Relaxed structures: P42/mnm MoO2(100) on Cmcm TaB(010)

4 cells of MoO2(100) on 5 of TaB(010), with [012] along [10-2]; the film is strained by +2.0% and −4.9% in the plane and +0.4% along its normal. The learned potential PET-MAD placed the film on the substrate, for up to three pairs of terminations. DFT then relaxed up to 6 Å on each side of the interface, with the rest of the substrate held and the rest of the film rigid, and the same atoms of each slab alone.

The interface (30 B, 20 Mo, 40 O and 30 Ta atoms), relaxed in r2SCAN+rVV10:
120
Lattice="-6.3006 3.2729 0 -3.1503 -6.5457 0 0 0 38.4" pbc="T T F"
Ta -8.666 -3.274 6.735
Ta -5.515 -3.274 6.735
Ta -2.365 -3.274 6.735
Ta -5.516 -0.001 6.735
Ta -2.365 -0.001 6.735
B -3.939 -4.913 7.492
B -7.09 -1.64 7.492
B -3.939 -1.64 7.492
B -0.789 -1.64 7.492
B -3.939 1.633 7.492
B -5.514 -4.911 8.47
B -2.364 -4.911 8.47
B -5.514 -1.638 8.47
B -2.364 -1.638 8.47
B -5.514 1.635 8.47
Ta -7.087 -3.275 9.229
Ta -3.937 -3.275 9.229
Ta -7.087 -0.002 9.229
Ta -3.937 -0.002 9.229
Ta -0.787 -0.002 9.229
Ta -5.512 -4.909 11.035
Ta -2.362 -4.909 11.035
Ta -5.512 -1.636 11.035
Ta -2.362 -1.636 11.035
Ta -5.512 1.637 11.035
B -7.088 -3.273 11.764
B -3.938 -3.273 11.764
B -7.088 0 11.764
B -3.938 0 11.764
B -0.788 0 11.764
B -8.663 -3.273 12.809
B -5.513 -3.273 12.809
B -2.363 -3.273 12.809
B -5.513 0 12.809
B -2.363 0 12.809
Ta -3.938 -4.907 13.536
Ta -7.088 -1.641 13.535
Ta -3.936 -1.636 13.531
Ta -0.785 -1.631 13.534
Ta -3.936 1.633 13.531
Ta -8.653 -3.265 15.364
Ta -5.514 -3.282 15.378
Ta -2.365 -3.274 15.373
Ta -5.5 0.006 15.357
Ta -2.371 0.007 15.379
B -7.092 -1.625 16.134
B -3.935 -1.627 16.109
B -7.089 1.625 16.103
B -3.946 -4.919 16.168
B -3.921 1.655 16.178
B -5.53 -1.649 17.04
B -5.487 1.64 17.012
B -5.542 -4.925 17.142
B -2.346 -4.86 17.089
B -2.34 -1.657 17.091
Ta -0.744 -0.064 17.944
Ta -6.953 0.041 17.947
Ta -7.161 -3.194 18.019
Ta -3.975 -3.22 17.952
Ta -3.952 -0.123 18.023
O -5.374 0.414 19.409
O -8.864 -3.456 19.49
O -4.218 -1.808 19.475
O -3.813 -4.417 19.55
Mo -6.815 1.517 20.425
Mo -5.31 -3.397 20.451
Mo -5.99 -1.171 20.549
Mo -1.17 0.511 20.616
O -5.889 -5.103 21.396
O -1.972 -1.039 21.506
O -7.455 -0.178 21.452
O -6.743 -2.669 21.566
O -5.482 1.785 21.833
O -3.969 -3.105 21.894
O -4.642 -0.614 21.888
O -3.043 -5.538 21.96
Mo -2.459 -3.854 22.93
Mo -4.045 1.021 22.926
Mo -7.952 -3.262 22.989
Mo -3.248 -1.607 22.96
O -7.333 -1.585 24.003
O -2.592 0.058 23.982
O -6.488 -4.037 24.066
O -1.768 -2.378 24.058
O -3.741 -4.422 24.329
O -4.535 -1.988 24.343
O -5.322 0.48 24.321
O -6.114 2.909 24.345
Mo -5.197 -3.561 25.398
Mo -5.984 -1.107 25.398
Mo -1.259 0.53 25.398
Mo -6.772 1.348 25.398
O -5.814 -5.127 26.542
O -6.601 -2.673 26.542
O -1.876 -1.036 26.542
O -7.389 -0.218 26.542
O -3.064 -5.532 26.766
O -3.851 -3.078 26.766
O -4.639 -0.623 26.766
O -5.427 1.832 26.766
Mo -2.423 -3.963 27.827
Mo -7.936 -3.144 27.827
Mo -3.211 -1.508 27.827
Mo -3.998 0.947 27.827
O -6.555 -4.044 29.056
O -1.83 -2.407 29.056
O -7.343 -1.589 29.056
O -2.617 0.047 29.056
O -3.713 -4.436 29.335
O -4.501 -1.982 29.335
O -5.288 0.473 29.335
O -6.076 2.928 29.335
Mo -5.217 -3.576 30.246
Mo -6.004 -1.121 30.246
Mo -1.279 0.515 30.246
Mo -6.792 1.333 30.246
O -4.931 -4.835 31.64
O -5.718 -2.38 31.64
O -0.993 -0.744 31.64
O -6.506 0.074 31.64

The strained slab of P42/mnm MoO2(100) alone (20 Mo and 40 O atoms), relaxed in r2SCAN+rVV10:
60
Lattice="-6.3006 3.2729 0 -3.1503 -6.5457 0 0 0 25.6" pbc="T T F"
O -4.51 -4.681 6.611
O -5.298 -2.182 6.611
O -0.574 -0.546 6.611
O -6.086 0.229 6.611
Mo -5.184 -3.517 7.964
Mo -5.939 -1.053 8.021
Mo -1.213 0.583 8.021
Mo -6.759 1.393 7.964
O -6.78 -2.688 8.734
O -2.054 -1.051 8.735
O -7.569 -0.23 8.728
O -2.844 1.407 8.728
O -3.929 -3.072 9.22
O -5.504 1.837 9.22
O -3.057 -5.497 9.262
O -4.632 -0.588 9.262
Mo -2.452 -3.842 10.38
Mo -7.916 -3.207 10.382
Mo -3.191 -1.571 10.382
Mo -4.027 1.067 10.38
O -6.433 -3.973 11.424
O -1.707 -2.337 11.424
O -7.276 -1.537 11.353
O -2.55 0.099 11.353
O -3.696 -4.381 11.725
O -4.489 -1.935 11.728
O -5.271 0.528 11.725
O -6.064 2.974 11.727
Mo -5.157 -3.51 12.812
Mo -5.945 -1.055 12.812
Mo -1.219 0.581 12.812
Mo -6.732 1.399 12.812
O -5.775 -5.076 13.955
O -6.562 -2.621 13.955
O -1.837 -0.985 13.955
O -7.35 -0.167 13.955
O -3.025 -5.481 14.18
O -3.812 -3.026 14.18
O -4.6 -0.572 14.18
O -5.387 1.883 14.18
Mo -2.384 -3.911 15.241
Mo -7.897 -3.093 15.241
Mo -3.171 -1.457 15.241
Mo -3.959 0.998 15.241
O -6.516 -3.993 16.47
O -1.79 -2.356 16.47
O -7.303 -1.538 16.47
O -2.578 0.099 16.47
O -3.674 -4.385 16.749
O -4.462 -1.931 16.749
O -5.249 0.524 16.749
O -6.037 2.979 16.749
Mo -5.178 -3.525 17.66
Mo -5.965 -1.07 17.66
Mo -1.24 0.567 17.66
Mo -6.753 1.385 17.66
O -4.892 -4.784 19.054
O -5.679 -2.329 19.054
O -0.954 -0.693 19.054
O -6.467 0.126 19.054

The interface (30 B, 20 Mo, 40 O and 30 Ta atoms), relaxed in r2SCAN+rVV10:
120
Lattice="-6.3006 3.2729 0 -3.1503 -6.5457 0 0 0 38.4" pbc="T T F"
B -8.66 -3.274 6.842
B -5.51 -3.274 6.842
B -2.359 -3.274 6.842
B -5.51 -0.001 6.842
B -2.36 -0.001 6.842
Ta -3.935 -4.91 7.217
Ta -7.085 -1.637 7.217
Ta -3.935 -1.637 7.217
Ta -7.085 1.635 7.217
Ta -3.935 1.635 7.217
Ta -8.663 -3.274 9.121
Ta -5.512 -3.274 9.121
Ta -2.362 -3.274 9.121
Ta -5.512 -0.001 9.121
Ta -2.362 -0.001 9.121
B -3.938 -4.91 9.799
B -7.088 -1.637 9.799
B -3.938 -1.637 9.799
B -0.788 -1.637 9.799
B -3.938 1.635 9.799
B -5.513 -4.91 10.882
B -2.363 -4.91 10.882
B -5.513 -1.637 10.882
B -2.363 -1.637 10.882
B -5.513 1.636 10.882
Ta -7.088 -3.273 11.601
Ta -3.938 -3.273 11.601
Ta -7.088 0 11.601
Ta -3.938 0 11.601
Ta -0.788 0 11.601
Ta -5.504 -4.918 13.421
Ta -2.367 -4.906 13.405
Ta -5.506 -1.634 13.417
Ta -2.365 -1.628 13.418
Ta -5.515 1.634 13.418
B -7.09 -3.278 14.12
B -3.929 -3.276 14.144
B -7.092 0.014 14.119
B -3.938 -0.007 14.159
B -0.785 0.003 14.159
B -8.666 -3.274 15.208
B -5.503 -3.277 15.207
B -2.362 -3.264 15.192
B -5.511 -0.003 15.219
B -2.347 0.007 15.255
Ta -7.096 -1.629 15.856
Ta -0.789 -1.637 15.933
Ta -3.932 1.637 15.908
Ta -3.921 -4.903 15.954
Ta -3.922 -1.646 15.966
Ta -5.531 -3.242 17.68
Ta -8.659 -3.224 17.824
Ta -5.526 0.041 17.79
Ta -2.396 -0.044 17.911
Ta -2.307 -3.354 18.079
B -7.003 -1.63 18.122
B -3.884 1.729 18.222
B -7.031 1.625 18.261
B -4.111 -4.943 18.378
B -4.065 -1.71 18.374
O -4.003 0.813 19.285
O -3.163 -1.55 19.455
O -8.213 -3.381 19.815
O -2.354 -3.963 19.946
Mo -5.948 1.449 20.242
Mo -3.483 -5.663 20.408
Mo -4.242 -3.41 20.38
Mo -5.096 -0.864 20.42
O -5.093 -4.882 21.316
O -5.835 -2.46 21.32
O -1.071 -0.838 21.273
O -6.587 -0.016 21.385
O -3.797 -0.345 21.791
O -3.233 -2.813 21.922
O -4.747 2.009 21.872
O -8.626 -2.006 22.004
Mo -7.09 -2.986 22.815
Mo -2.325 -1.316 22.811
Mo -3.215 1.297 22.831
Mo -7.931 -0.334 22.861
O -5.598 -3.738 23.908
O -6.457 -1.299 23.872
O -1.697 0.345 23.857
O -7.172 1.188 23.917
O -2.844 -4.118 24.281
O -8.355 -3.337 24.272
O -3.636 -1.682 24.251
O -4.425 0.774 24.257
Mo -3.54 -5.724 25.281
Mo -4.328 -3.269 25.281
Mo -5.115 -0.815 25.281
Mo -5.903 1.64 25.281
O -4.945 -4.835 26.425
O -5.733 -2.381 26.425
O -1.007 -0.744 26.425
O -6.52 0.074 26.425
O -2.983 -2.786 26.649
O -8.496 -1.967 26.649
O -3.77 -0.331 26.649
O -4.558 2.124 26.649
Mo -7.067 -2.852 27.71
Mo -2.342 -1.216 27.71
Mo -7.855 -0.398 27.71
Mo -3.129 1.239 27.71
O -5.686 -3.752 28.939
O -6.474 -1.297 28.939
O -1.748 0.339 28.939
O -7.261 1.157 28.939
O -2.844 -4.144 29.218
O -8.357 -3.326 29.218
O -3.632 -1.69 29.218
O -4.42 0.765 29.218
Mo -3.56 -5.739 30.129
Mo -4.348 -3.284 30.129
Mo -5.136 -0.829 30.129
Mo -5.923 1.625 30.129
O -4.062 -4.543 31.523
O -4.85 -2.088 31.523
O -5.637 0.366 31.523
O -6.425 2.821 31.523
